Relaxed point defects in Li2ZnSi2Te2Se4 (Fdd2)

Each is one defect in a periodic cell, named by the atoms that it adds and removes. Nearby atoms may have rearranged, and its site needn't be the most stable one. Unless it was free, the lattice is the bulk crystal's, which may come from another functional.

One Se vacancy (Li12Se23Si12Te12Zn6, charge +2), loosely relaxed in r2SCAN:
65
Lattice="0 0 -10.6245 0 12.6138 -5.3123 12.6602 0 -5.3123" pbc="T T T"
Li 10.776 10.594 -18.435
Se 10.793 8.296 -17.384
Se 6.319 12.368 -17.345
Zn 8.442 12.6 -16.165
Si 12.644 8.332 -16.068
Li 12.22 4.334 -15.852
Li 8.71 8.259 -15.926
Te 8.489 1.998 -14.859
Te 4.129 10.619 -14.91
Se 8.67 10.555 -14.788
Te 12.614 10.577 -14.821
Se 12.432 2.006 -14.729
Se 8.489 6.024 -14.721
Se 4.237 6.561 -14.684
Se 0.178 10.456 -14.71
Zn 6.379 6.362 -13.536
Si 10.56 2.074 -13.389
Si 2.08 10.549 -13.416
Si 10.49 10.529 -13.426
Li 6.592 10.627 -13.313
Li 6.199 2.011 -13.168
Te 10.577 4.335 -12.228
Te 2.09 8.329 -12.18
Te 10.506 8.342 -12.16
Te 2.128 4.287 -12.092
Se 6.141 4.315 -12.126
Se 6.566 8.368 -12.098
Se 2.071 12.352 -12.067
Se 10.494 12.404 -12.15
Se 10.6 0.313 -11.982
Zn 4.238 12.519 -11.008
Si 4.353 4.306 -10.756
Si 8.397 8.361 -10.744
Li 8.172 4.35 -10.584
Li 4.514 8.341 -10.598
Zn 12.089 12.46 -10.407
Te 4.238 2.051 -9.586
Se 8.195 2.034 -9.477
Te 8.4 10.588 -9.504
Se 4.293 6.087 -9.401
Se 0.035 6.538 -9.4
Se 8.421 6.567 -9.387
Se 4.43 10.637 -9.412
Zn 2.159 6.283 -8.232
Zn 10.545 6.307 -8.219
Si 6.358 2.033 -8.141
Si 6.299 10.579 -8.086
Li 10.279 2.027 -8.021
Li 2.362 10.356 -8.023
Li 1.867 1.974 -7.94
Te 6.374 4.262 -6.904
Te 6.277 8.337 -6.878
Se 6.376 0.249 -6.763
Se 1.909 4.264 -6.816
Se 10.309 4.255 -6.824
Se 2.316 8.252 -6.744
Si 8.475 4.239 -5.469
Si 0.03 4.314 -5.532
Li 4.027 4.407 -5.373
Si 4.185 8.338 -5.442
Li 0.238 8.195 -5.298
Te 0.134 2.003 -4.334
Se 4.132 2.005 -4.136
Se 0.036 5.998 -4.054
Si 2.255 2.647 -3.231

One Se vacancy (Li12Se23Si12Te12Zn6, charge -2), loosely relaxed in r2SCAN:
65
Lattice="0 0 -10.6245 0 12.6138 -5.3123 12.6602 0 -5.3123" pbc="T T T"
Li 10.844 10.674 -18.64
Se 10.792 8.394 -17.403
Se 6.334 12.425 -17.38
Li 12.457 4.251 -15.956
Si 12.635 8.371 -16.044
Li 8.72 8.303 -15.945
Te 4.144 10.543 -14.853
Se 12.404 1.988 -14.811
Te 8.472 2.086 -14.837
Se 8.667 10.574 -14.812
Se 8.38 6.086 -14.745
Se 4.169 6.527 -14.744
Se 12.599 6.532 -14.742
Se 0.239 10.556 -14.737
Te 12.641 10.557 -14.735
Zn 6.272 6.288 -13.5
Li 6.043 2.035 -13.357
Si 10.625 2.086 -13.433
Si 2.016 10.521 -13.4
Li 6.589 10.561 -13.361
Si 10.46 10.616 -13.382
Te 2.159 4.005 -12.253
Te 10.443 8.34 -12.203
Se 10.552 0.257 -12.099
Se 6.102 4.274 -12.06
Te 10.528 4.291 -12.114
Te 2.106 8.313 -12.119
Se 6.473 8.336 -12.063
Se 2.14 12.327 -12.052
Se 10.584 12.294 -11.971
Zn 8.474 0.02 -10.881
Si 4.183 4.229 -10.798
Si 8.358 8.361 -10.762
Si 12.653 4.237 -10.696
Li 8.144 4.333 -10.525
Li 4.437 8.344 -10.465
Te 4.229 2.018 -9.528
Te 8.352 10.597 -9.53
Se 8.254 2.021 -9.439
Se 4.154 6.014 -9.404
Se 8.418 6.597 -9.362
Se 4.343 10.683 -9.336
Zn 2.034 6.3 -8.199
Zn 10.576 6.355 -8.196
Si 6.379 1.972 -8.145
Si 6.245 10.618 -8.095
Li 1.729 1.945 -7.94
Li 10.321 1.909 -7.868
Li 2.341 11.059 -7.561
Te 6.386 4.24 -6.954
Te 6.264 8.383 -6.866
Se 6.389 0.154 -6.825
Se 1.804 4.274 -6.792
Se 10.322 4.305 -6.797
Se 2.321 8.39 -6.839
Zn 4.287 0.066 -5.579
Si 8.463 4.281 -5.478
Si 4.134 8.331 -5.468
Li 3.926 4.347 -5.413
Li 0.247 8.322 -5.301
Se 4.151 2.135 -4.353
Te 0.06 2.055 -4.143
Se 0.017 6.091 -4.078
Si 2.341 1.587 -2.802
Zn 0.66 0.112 -0.655

One Se vacancy (Li12Se23Si12Te12Zn6, charge +1, atomic moments summing to 0.5 μB), loosely relaxed in r2SCAN:
65
Lattice="0 0 -10.6245 0 12.6138 -5.3123 12.6602 0 -5.3123" pbc="T T T"
Li 10.767 10.582 -18.477
Se 10.79 8.302 -17.391
Se 6.319 12.378 -17.354
Si 12.636 8.333 -16.063
Li 12.384 4.331 -15.957
Li 8.708 8.26 -15.931
Te 8.489 2.019 -14.855
Te 4.13 10.628 -14.9
Se 8.665 10.56 -14.795
Te 12.605 10.588 -14.832
Se 12.443 2.017 -14.74
Se 8.47 6.033 -14.731
Se 4.221 6.577 -14.697
Se 0.194 10.474 -14.708
Zn 6.358 6.32 -13.536
Si 10.57 2.071 -13.399
Si 10.482 10.543 -13.429
Si 2.086 10.577 -13.39
Li 6.582 10.622 -13.318
Li 6.116 2.008 -13.236
Te 2.181 4.319 -12.186
Te 10.602 4.298 -12.186
Te 2.088 8.347 -12.171
Te 10.509 8.352 -12.161
Se 6.132 4.302 -12.112
Se 6.565 8.352 -12.113
Se 10.483 12.409 -12.14
Se 10.581 0.27 -12.05
Se 2.084 12.369 -12.036
Zn 8.449 -0.001 -10.873
Si 4.299 4.32 -10.771
Si 8.39 8.352 -10.751
Li 8.172 4.342 -10.6
Li 4.516 8.337 -10.601
Zn 12.105 12.476 -10.419
Te 4.227 2.067 -9.581
Se 8.205 2.037 -9.483
Te 8.394 10.577 -9.511
Se 4.281 6.102 -9.4
Se 0.007 6.541 -9.395
Se 8.428 6.562 -9.39
Se 4.439 10.638 -9.434
Si 6.359 2.032 -8.153
Zn 2.146 6.293 -8.244
Zn 10.559 6.293 -8.22
Li 10.326 2.038 -8.054
Si 6.286 10.587 -8.09
Li 2.371 10.41 -8.034
Li 1.867 1.982 -7.925
Te 6.379 4.259 -6.911
Te 6.275 8.351 -6.873
Se 6.352 0.239 -6.796
Se 1.901 4.274 -6.819
Se 10.331 4.257 -6.813
Se 2.318 8.285 -6.765
Zn 4.243 0.03 -5.595
Si 8.482 4.248 -5.479
Si 0.065 4.272 -5.471
Si 4.176 8.355 -5.446
Li 3.967 4.379 -5.332
Li 0.252 8.224 -5.309
Te 0.119 2.027 -4.253
Se 4.112 2.079 -4.186
Se 0.036 6.04 -4.077
Si 2.257 2.168 -2.881

One Se vacancy (Li12Se23Si12Te12Zn6, charge -1, atomic moments summing to 0.5 μB), relaxed in r2SCAN:
65
Lattice="0 0 -10.6245 0 12.6138 -5.3123 12.6602 0 -5.3123" pbc="T T T"
Li 10.886 10.677 -18.745
Se 10.819 8.426 -17.439
Se 6.371 12.392 -17.382
Li 12.407 4.331 -15.945
Li 8.749 8.313 -15.943
Te 8.489 2.063 -14.856
Te 4.199 10.573 -14.907
Se 0.326 10.672 -14.893
Se 12.465 2.033 -14.845
Se 8.703 10.595 -14.778
Se 8.409 6.088 -14.734
Se 4.188 6.527 -14.722
Se 12.625 6.58 -14.739
Si 10.642 2.049 -13.472
Zn 6.3 6.292 -13.508
Si 2.079 10.586 -13.47
Si 10.527 10.593 -13.406
Li 6.037 2 -13.318
Li 6.61 10.593 -13.325
Te 2.117 4.112 -12.204
Te 10.583 4.259 -12.171
Te 10.478 8.344 -12.196
Te 2.087 8.355 -12.213
Se 10.599 0.229 -12.135
Se 6.08 4.27 -12.085
Se 6.51 8.337 -12.093
Se 2.119 12.349 -12.074
Se 10.632 12.336 -12.01
Zn 8.512 0.01 -10.896
Si 4.195 4.248 -10.78
Si 8.371 8.348 -10.77
Si -0.001 8.395 -10.762
Li 8.162 4.309 -10.6
Li 4.441 8.341 -10.553
Te 8.359 10.589 -9.558
Te 4.206 2.026 -9.523
Te 0.018 10.602 -9.465
Se 8.21 2.013 -9.439
Te 12.639 2.053 -9.443
Se 4.183 6.057 -9.429
Se 8.426 6.559 -9.405
Se 4.358 10.621 -9.33
Zn 2.071 6.269 -8.212
Zn 10.565 6.363 -8.211
Si 6.346 1.985 -8.12
Si 6.271 10.582 -8.093
Li 1.776 1.982 -7.931
Li 10.257 1.972 -7.894
Li 2.369 10.834 -7.598
Te 6.331 4.208 -6.859
Te 6.299 8.344 -6.869
Se 6.331 0.179 -6.781
Se 1.844 4.268 -6.753
Se 10.299 4.324 -6.803
Se 2.345 8.33 -6.816
Zn 4.228 0.026 -5.517
Si 8.461 4.284 -5.461
Si 4.174 8.313 -5.464
Si 0.009 4.252 -5.381
Li 0.273 8.325 -5.307
Li 3.88 4.225 -5.209
Se 3.96 1.964 -4.097
Se 0.017 6.105 -4.084
Si 2.076 1.656 -2.58
Zn 0.374 0.161 -0.603

One Te vacancy (Li12Se24Si12Te11Zn6, charge +2), loosely relaxed in r2SCAN:
65
Lattice="0 0 -10.6245 0 12.6138 -5.3123 12.6602 0 -5.3123" pbc="T T T"
Li 10.822 10.637 -18.63
Se 10.809 8.362 -17.458
Se 6.351 12.356 -17.327
Zn 8.514 12.465 -16.224
Si 12.634 8.38 -16.097
Li 8.744 8.295 -15.997
Li 12.259 4.362 -15.829
Te 4.176 10.59 -14.879
Se 12.373 2.042 -14.801
Te 8.432 2.063 -14.816
Se 4.26 6.547 -14.755
Se 8.7 10.522 -14.762
Se 0.239 10.591 -14.784
Te 12.647 10.593 -14.833
Se 8.531 6.092 -14.72
Se 12.624 6.588 -14.731
Zn 6.399 6.393 -13.62
Si 10.567 2.024 -13.421
Li 6.597 10.457 -13.396
Si 10.544 10.55 -13.417
Si 2.081 10.562 -13.448
Li 6.026 1.917 -13.255
Te 10.559 4.242 -12.162
Te 2.005 4.292 -12.215
Te 2.088 8.349 -12.194
Te 10.514 8.331 -12.167
Se 10.615 0.236 -12.058
Se 6.048 4.271 -12.146
Se 6.535 8.305 -12.068
Se 2.112 12.36 -12.085
Se 10.558 12.363 -12.074
Si 4.136 4.729 -11.147
Si 8.408 8.374 -10.755
Zn 4.107 12.606 -10.736
Li 4.469 8.37 -10.581
Li 8.117 4.405 -10.528
Te 8.37 10.632 -9.563
Se 8.207 1.975 -9.486
Se 4.239 6.014 -9.382
Se 8.434 6.602 -9.36
Se 4.405 10.597 -9.376
Zn 10.583 6.335 -8.231
Zn 2.042 6.351 -8.214
Si 6.295 10.579 -8.097
Li 10.396 1.972 -7.982
Li 1.545 1.93 -7.816
Li 2.35 10.682 -7.845
Si 6.873 1.891 -7.746
Se 6.17 0.065 -6.867
Se 1.879 4.271 -6.859
Te 6.283 8.329 -6.892
Te 6.376 4.148 -6.836
Se 10.315 4.274 -6.829
Se 2.321 8.337 -6.794
Zn 0.024 12.609 -5.581
Si 0.046 4.254 -5.485
Si 4.177 8.36 -5.478
Si 8.54 4.285 -5.42
Li 3.872 4.337 -5.301
Li 0.274 8.29 -5.273
Te 0.079 1.999 -4.272
Se 4.018 2.074 -4.143
Se 0.049 6.024 -4.097
Si 2.167 2.026 -2.828
Se 2.213 0.356 -1.335

One Te vacancy (Li12Se24Si12Te11Zn6, charge -2), relaxed in r2SCAN:
65
Lattice="0 0 -10.6245 0 12.6138 -5.3123 12.6602 0 -5.3123" pbc="T T T"
Li 10.824 10.625 -18.584
Se 10.786 8.339 -17.432
Se 6.326 12.403 -17.378
Si 12.619 8.334 -16.07
Li 12.47 4.34 -16.032
Li 8.709 8.296 -15.912
Te 8.499 2.065 -14.893
Se 12.463 2.068 -14.774
Se 0.235 10.612 -14.764
Te 4.206 10.593 -14.831
Se 8.679 10.605 -14.777
Te 12.632 10.571 -14.835
Se 8.466 6.085 -14.693
Se 4.206 6.574 -14.679
Se 12.638 6.552 -14.708
Si 10.589 2.049 -13.46
Zn 6.336 6.203 -13.466
Si 2.086 10.605 -13.427
Si 10.505 10.603 -13.424
Li 6.062 2.049 -13.31
Li 6.635 10.688 -13.188
Te 2.136 4.325 -12.291
Te 10.587 4.247 -12.186
Te 2.081 8.388 -12.168
Te 10.518 8.39 -12.159
Se 10.551 0.244 -12.112
Se 6.044 4.236 -12.068
Se 6.569 8.338 -12.121
Se 2.183 12.421 -12.107
Se 10.568 12.399 -12.068
Zn 4.335 12.579 -10.879
Zn 8.446 0.103 -10.842
Si 8.383 8.335 -10.757
Si 4.178 3.911 -10.563
Li 8.077 4.217 -10.615
Li 4.525 8.246 -10.574
Se 4.168 6.039 -9.491
Se 12.64 6.085 -9.469
Te 8.397 10.54 -9.486
Se 8.143 2.004 -9.397
Se 8.417 6.519 -9.436
Se 4.428 10.554 -9.414
Si 6.005 1.899 -8.256
Zn 2.163 6.326 -8.253
Zn 10.535 6.279 -8.235
Si 6.27 10.586 -8.076
Li 1.906 2.022 -8.03
Li 10.197 2.02 -7.981
Li 2.389 10.67 -7.896
Te 6.367 4.213 -6.914
Te 6.29 8.354 -6.857
Se 1.91 4.291 -6.8
Se 10.326 4.301 -6.789
Se 2.34 8.356 -6.777
Se 6.457 0.226 -6.627
Si 0.049 4.252 -5.474
Si 8.427 4.32 -5.488
Si 4.183 8.346 -5.43
Li 4.03 4.33 -5.297
Li 0.283 8.323 -5.302
Te 0.013 2.033 -4.237
Se 3.968 2.014 -4.166
Si 2.133 2.106 -2.802
Se 2.171 0.307 -1.405
Zn 0.043 0.04 -0.262

One Te vacancy (Li12Se24Si12Te11Zn6, charge +1, atomic moments summing to 0.5 μB), loosely relaxed in r2SCAN:
65
Lattice="0 0 -10.6245 0 12.6138 -5.3123 12.6602 0 -5.3123" pbc="T T T"
Li 10.819 10.635 -18.637
Se 10.814 8.37 -17.455
Se 6.344 12.393 -17.34
Zn 8.503 12.5 -16.226
Si 12.637 8.363 -16.085
Li 12.402 4.367 -15.957
Li 8.74 8.301 -16
Te 8.434 2.076 -14.875
Te 4.167 10.579 -14.884
Se 12.372 2.061 -14.819
Se 4.248 6.544 -14.752
Se 8.706 10.539 -14.775
Se 0.24 10.591 -14.78
Te 12.652 10.587 -14.831
Se 8.475 6.112 -14.732
Se 12.614 6.574 -14.722
Si 10.554 2.038 -13.452
Zn 6.349 6.298 -13.519
Li 6.606 10.46 -13.404
Si 2.077 10.56 -13.435
Si 10.547 10.556 -13.421
Li 6.052 2.005 -13.243
Te 2.11 4.346 -12.266
Te 10.539 4.241 -12.17
Te 2.091 8.343 -12.19
Te 10.506 8.346 -12.163
Se 10.599 0.243 -12.095
Se 6.095 4.268 -12.093
Se 6.535 8.319 -12.08
Se 2.08 12.359 -12.073
Se 10.562 12.361 -12.07
Si 4.195 4.282 -10.808
Si 8.391 8.378 -10.758
Li 4.478 8.302 -10.567
Li 8.092 4.381 -10.531
Te 8.368 10.641 -9.565
Se 8.276 1.975 -9.447
Se 4.225 6.041 -9.39
Se 8.427 6.604 -9.369
Se 4.415 10.591 -9.394
Zn 2.093 6.332 -8.262
Zn 10.575 6.35 -8.243
Si 6.291 10.602 -8.095
Li 10.425 1.994 -7.954
Li 1.535 1.938 -7.813
Li 2.368 10.683 -7.845
Si 6.895 1.917 -7.738
Se 6.05 0.097 -6.982
Te 6.371 4.182 -6.87
Se 1.852 4.272 -6.86
Te 6.286 8.358 -6.885
Se 10.328 4.306 -6.827
Se 2.323 8.331 -6.807
Si 0.026 4.249 -5.488
Si 4.169 8.344 -5.479
Zn 4.081 0.011 -5.401
Si 8.535 4.32 -5.439
Li 3.844 4.337 -5.291
Li 0.28 8.296 -5.293
Te 0.068 1.998 -4.277
Se 4.009 2.074 -4.125
Se 0.021 6.04 -4.126
Si 2.144 2.084 -2.792
Se 2.199 0.353 -1.35
Zn 0.035 0.003 -0.265

One Te vacancy (Li12Se24Si12Te11Zn6, charge -1, atomic moments summing to 0.6 μB), relaxed in r2SCAN:
65
Lattice="0 0 -10.6245 0 12.6138 -5.3123 12.6602 0 -5.3123" pbc="T T T"
Li 10.807 10.622 -18.581
Se 10.774 8.328 -17.407
Se 6.307 12.412 -17.384
Si 12.625 8.335 -16.071
Li 12.427 4.329 -15.985
Li 8.705 8.286 -15.881
Te 8.458 2.033 -14.906
Se 12.394 2.036 -14.809
Se 0.22 10.571 -14.768
Te 4.183 10.566 -14.823
Se 8.658 10.614 -14.764
Te 12.626 10.568 -14.836
Se 8.447 6.042 -14.683
Se 4.197 6.554 -14.693
Si 10.553 2.036 -13.457
Zn 6.312 6.244 -13.474
Si 2.062 10.568 -13.42
Si 10.504 10.592 -13.43
Li 6.084 2.033 -13.298
Li 6.606 10.71 -13.205
Te 10.622 4.268 -12.209
Te 2.081 8.339 -12.173
Te 10.511 8.371 -12.183
Se 10.548 0.251 -12.084
Te 2.254 4.2 -12.051
Se 6.557 8.341 -12.115
Se 2.078 12.377 -12.08
Se 10.562 12.386 -12.075
Se 6.142 4.238 -12.046
Zn 8.425 0.068 -10.863
Si 8.393 8.351 -10.771
Li 8.225 4.313 -10.663
Li 4.524 8.23 -10.558
Si 4.417 3.93 -10.485
Se 8.165 2.08 -9.489
Se 4.448 10.605 -9.491
Te 8.38 10.583 -9.535
Se 4.248 5.98 -9.389
Se 0.003 6.543 -9.401
Se 8.449 6.552 -9.426
Si 6.081 2.223 -8.421
Zn 2.159 6.282 -8.232
Zn 10.569 6.296 -8.223
Si 6.261 10.608 -8.108
Li 10.188 2.004 -7.966
Li 1.678 1.964 -7.917
Li 2.407 10.634 -7.944
Se 6.223 0.417 -6.921
Te 6.37 4.363 -6.927
Te 6.291 8.372 -6.879
Se 1.916 4.249 -6.792
Se 10.318 4.286 -6.797
Se 2.342 8.327 -6.797
Zn 4.234 0.055 -5.61
Zn 0.04 12.606 -5.582
Si 8.437 4.288 -5.488
Si 0.064 4.222 -5.448
Si 4.181 8.337 -5.444
Li 4.011 4.323 -5.306
Li 0.284 8.272 -5.292
Te 0.05 2.025 -4.171
Se 3.985 2.038 -4.125
Se 0.043 6.027 -4.091
Si 2.172 2.062 -2.733
Se 2.189 0.235 -1.389

One Zn vacancy (Li12Se24Si12Te12Zn5, charge -2), loosely relaxed in r2SCAN:
65
Lattice="0 0 -10.6245 0 12.6138 -5.3123 12.6602 0 -5.3123" pbc="T T T"
Li 10.964 10.689 -18.646
Se 10.817 8.355 -17.449
Se 6.315 12.397 -17.39
Zn 8.442 12.608 -16.194
Si 12.635 8.329 -16.061
Li 8.73 8.302 -15.991
Li 12.418 4.214 -15.9
Se 12.336 1.949 -14.821
Te 8.446 2.089 -14.798
Se 8.441 6.092 -14.757
Se 4.231 6.514 -14.767
Te 4.214 10.519 -14.789
Se 8.627 10.545 -14.822
Te 12.596 10.518 -14.796
Se 0.32 10.66 -14.815
Se 12.63 6.502 -14.737
Zn 6.335 6.307 -13.522
Si 10.628 2.076 -13.435
Si 2.029 10.54 -13.428
Si 10.439 10.601 -13.405
Li 6.032 2.017 -13.283
Li 6.626 10.602 -13.274
Te 2.193 4.31 -12.238
Te 10.458 8.31 -12.231
Se 10.545 0.27 -12.061
Se 6.132 4.288 -12.072
Te 10.55 4.275 -12.127
Te 2.11 8.343 -12.117
Se 6.527 8.326 -12.068
Se 2.114 12.354 -12.062
Se 10.66 12.251 -12.017
Si 4.249 4.272 -10.772
Si 8.406 8.338 -10.762
Li 8.181 4.307 -10.543
Li 4.481 8.304 -10.533
Te 4.263 2.025 -9.555
Te 8.401 10.585 -9.543
Se 8.238 2.008 -9.422
Se 4.234 6.039 -9.367
Se 8.429 6.562 -9.372
Se 4.427 10.613 -9.427
Zn 2.08 6.306 -8.213
Zn 10.579 6.31 -8.208
Si 6.37 2.024 -8.123
Si 6.289 10.598 -8.118
Li 1.694 1.929 -8.032
Li 10.293 1.844 -7.823
Li 2.366 10.777 -7.829
Te 6.378 4.265 -6.901
Te 6.282 8.358 -6.894
Se 6.344 0.228 -6.768
Se 1.838 4.26 -6.829
Se 10.323 4.269 -6.803
Se 2.335 8.347 -6.806
Zn 4.216 0.016 -5.57
Si 8.481 4.267 -5.459
Si 4.175 8.344 -5.459
Si 0.022 4.277 -5.44
Li 3.93 4.321 -5.387
Li 0.243 8.396 -5.27
Te 0.06 2.088 -4.176
Se 4.034 2.087 -4.211
Se 0.03 6.101 -4.107
Si 2.226 2.02 -2.793
Se 2.036 0.374 -1.396

One Zn vacancy (Li12Se24Si12Te12Zn5, charge -1, atomic moments summing to 0.6 μB), loosely relaxed in r2SCAN:
65
Lattice="0 0 -10.6245 0 12.6138 -5.3123 12.6602 0 -5.3123" pbc="T T T"
Li 11.009 10.696 -18.624
Se 10.835 8.363 -17.448
Se 6.354 12.405 -17.371
Li 12.364 4.248 -15.879
Li 8.778 8.349 -15.929
Se 12.312 1.971 -14.833
Te 8.426 2.079 -14.844
Se 8.427 6.101 -14.758
Se 4.236 6.517 -14.764
Te 4.228 10.535 -14.829
Se 0.345 10.619 -14.813
Se 12.632 6.512 -14.721
Se 8.719 10.632 -14.725
Si 10.594 2.097 -13.457
Zn 6.331 6.312 -13.521
Si 2.064 10.512 -13.439
Si 10.609 10.589 -13.431
Li 6.034 2.016 -13.273
Li 6.622 10.612 -13.266
Te 2.133 4.283 -12.216
Te 10.509 4.303 -12.161
Te 10.521 8.344 -12.207
Se 10.547 0.293 -12.082
Se 6.107 4.281 -12.088
Te 2.158 8.307 -12.138
Se 6.549 8.34 -12.081
Se 2.106 12.329 -12.077
Se 11.08 12.308 -12.061
Zn 8.478 0.032 -10.859
Zn 4.179 12.605 -10.867
Si 4.234 4.26 -10.781
Si 12.643 4.303 -10.794
Si 0.014 8.294 -10.785
Si 8.423 8.354 -10.774
Li 8.156 4.3 -10.546
Li 4.515 8.314 -10.517
Te 4.213 2.017 -9.565
Te 12.616 2.095 -9.568
Te 0.038 10.504 -9.561
Te 8.456 10.594 -9.55
Se 8.218 2.017 -9.381
Se 4.218 6.038 -9.399
Se 8.445 6.564 -9.409
Se 4.451 10.617 -9.388
Zn 2.088 6.275 -8.215
Zn 10.572 6.33 -8.221
Si 6.325 2.02 -8.115
Si 6.335 10.615 -8.11
Li 1.659 1.911 -8.024
Li 10.281 1.913 -7.79
Li 2.375 10.703 -7.809
Te 6.317 4.255 -6.882
Te 6.339 8.377 -6.882
Se 1.827 4.237 -6.826
Se 10.292 4.301 -6.803
Se 2.37 8.316 -6.812
Se 6.306 0.232 -6.75
Si 8.447 4.285 -5.469
Si 4.21 8.335 -5.468
Li 3.878 4.273 -5.306
Li 0.306 8.351 -5.25
Se 3.937 1.995 -4.104
Se 0.03 6.081 -4.099
Si 2.046 2.035 -2.816
Se 1.606 0.312 -1.452

One Si vacancy (Li12Se24Si11Te12Zn6, charge -4), loosely relaxed in r2SCAN:
65
Lattice="0 0 -10.6245 0 12.6138 -5.3123 12.6602 0 -5.3123" pbc="T T T"
Li 10.818 10.561 -18.702
Se 10.755 8.341 -17.42
Se 6.409 12.355 -17.33
Si 12.604 8.345 -16.075
Li 12.438 4.327 -15.954
Li 8.678 8.273 -15.851
Te 8.471 2.097 -14.939
Se 12.487 2.049 -14.805
Se 0.26 10.579 -14.832
Te 4.228 10.571 -14.794
Se 8.694 10.607 -14.785
Te 12.631 10.555 -14.797
Se 4.172 6.551 -14.669
Se 12.638 6.562 -14.705
Se 8.515 6.107 -14.534
Si 10.586 2.014 -13.525
Zn 6.317 6.264 -13.492
Si 2.067 10.594 -13.428
Si 10.481 10.578 -13.417
Li 6.047 1.965 -13.266
Li 6.694 10.805 -13.095
Se 10.641 0.161 -12.261
Te 10.635 4.246 -12.267
Te 2.094 4.304 -12.262
Te 2.049 8.352 -12.194
Se 6.022 4.265 -12.108
Se 6.543 8.362 -12.112
Te 10.511 8.384 -12.118
Se 10.543 12.377 -12.064
Se 2.049 12.316 -12.019
Zn 4.343 12.459 -10.934
Zn 8.623 0.223 -10.843
Si 4.165 4.122 -10.703
Si 8.357 8.325 -10.746
Li 8.127 4.143 -10.649
Li 4.485 8.319 -10.614
Se 8.352 2.056 -9.502
Te 12.631 2.054 -9.487
Se 4.146 6.096 -9.523
Se 12.592 6.063 -9.468
Se 8.395 6.493 -9.455
Te 8.349 10.52 -9.479
Te 4.407 2.187 -9.305
Se 4.366 10.51 -9.329
Zn 10.493 6.248 -8.207
Zn 2.144 6.254 -8.209
Li 2 1.95 -8.068
Si 6.237 10.564 -8.027
Li 10.131 2.072 -7.936
Li 2.346 10.598 -7.862
Te 6.427 4.373 -6.902
Te 6.287 8.287 -6.861
Se 6.208 0.321 -6.827
Se 1.919 4.241 -6.767
Se 2.32 8.288 -6.755
Se 10.332 4.358 -6.691
Si 0.033 4.233 -5.486
Si 8.352 4.432 -5.467
Li 4.155 4.273 -5.36
Si 4.177 8.335 -5.41
Li 0.271 8.286 -5.292
Se 3.964 1.962 -4.165
Si 2.146 2.076 -2.833
Se 2.117 0.26 -1.478
Zn 0.018 0.047 -0.29

One Si vacancy (Li12Se24Si11Te12Zn6, charge -3, atomic moments summing to 0.6 μB), loosely relaxed in r2SCAN:
65
Lattice="0 0 -10.6245 0 12.6138 -5.3123 12.6602 0 -5.3123" pbc="T T T"
Li 10.797 10.566 -18.699
Se 10.755 8.335 -17.417
Se 6.396 12.362 -17.333
Si 12.606 8.339 -16.077
Li 12.399 4.318 -15.94
Li 8.671 8.278 -15.855
Te 8.467 2.118 -14.908
Se 12.468 2.032 -14.811
Se 0.247 10.545 -14.824
Te 4.206 10.543 -14.813
Te 12.617 10.546 -14.805
Se 8.682 10.615 -14.777
Se 12.65 6.548 -14.712
Se 4.166 6.553 -14.657
Se 8.511 6.097 -14.547
Si 10.589 2.002 -13.505
Zn 6.318 6.3 -13.495
Si 2.057 10.569 -13.429
Si 10.479 10.581 -13.417
Li 6.084 1.98 -13.227
Li 6.648 10.87 -13.152
Te 10.651 4.246 -12.264
Se 10.639 0.164 -12.224
Te 2.054 8.333 -12.188
Te 2.172 4.225 -12.119
Se 6.091 4.277 -12.07
Se 6.538 8.396 -12.122
Te 10.519 8.379 -12.138
Se 10.556 12.386 -12.075
Se 1.997 12.315 -12.034
Zn 4.251 12.552 -10.96
Zn 8.606 0.222 -10.837
Si 8.368 8.344 -10.774
Si 4.297 4.108 -10.633
Li 8.212 4.174 -10.634
Li 4.502 8.283 -10.587
Se 8.276 2.059 -9.508
Se 8.417 6.529 -9.458
Te 8.336 10.56 -9.531
Se 4.204 6.043 -9.43
Se 12.641 6.026 -9.423
Se 4.402 10.566 -9.417
Te 4.382 1.968 -9.338
Zn 2.134 6.245 -8.201
Zn 10.512 6.253 -8.205
Si 6.241 10.591 -8.053
Li 1.939 1.953 -8.025
Li 10.104 2.061 -7.972
Li 2.372 10.592 -7.922
Se 6.006 0.52 -7.053
Te 6.404 4.456 -6.891
Te 6.281 8.305 -6.895
Se 1.935 4.231 -6.756
Se 2.327 8.293 -6.78
Se 10.313 4.337 -6.714
Si 0.05 4.219 -5.472
Si 8.345 4.426 -5.481
Si 4.179 8.314 -5.43
Li 4.145 4.295 -5.338
Li 0.279 8.247 -5.293
Se 3.992 1.989 -4.131
Te 0.018 2.051 -4.148
Si 2.176 2.043 -2.787
Se 2.138 0.216 -1.452
Zn 0.019 0.006 -0.274
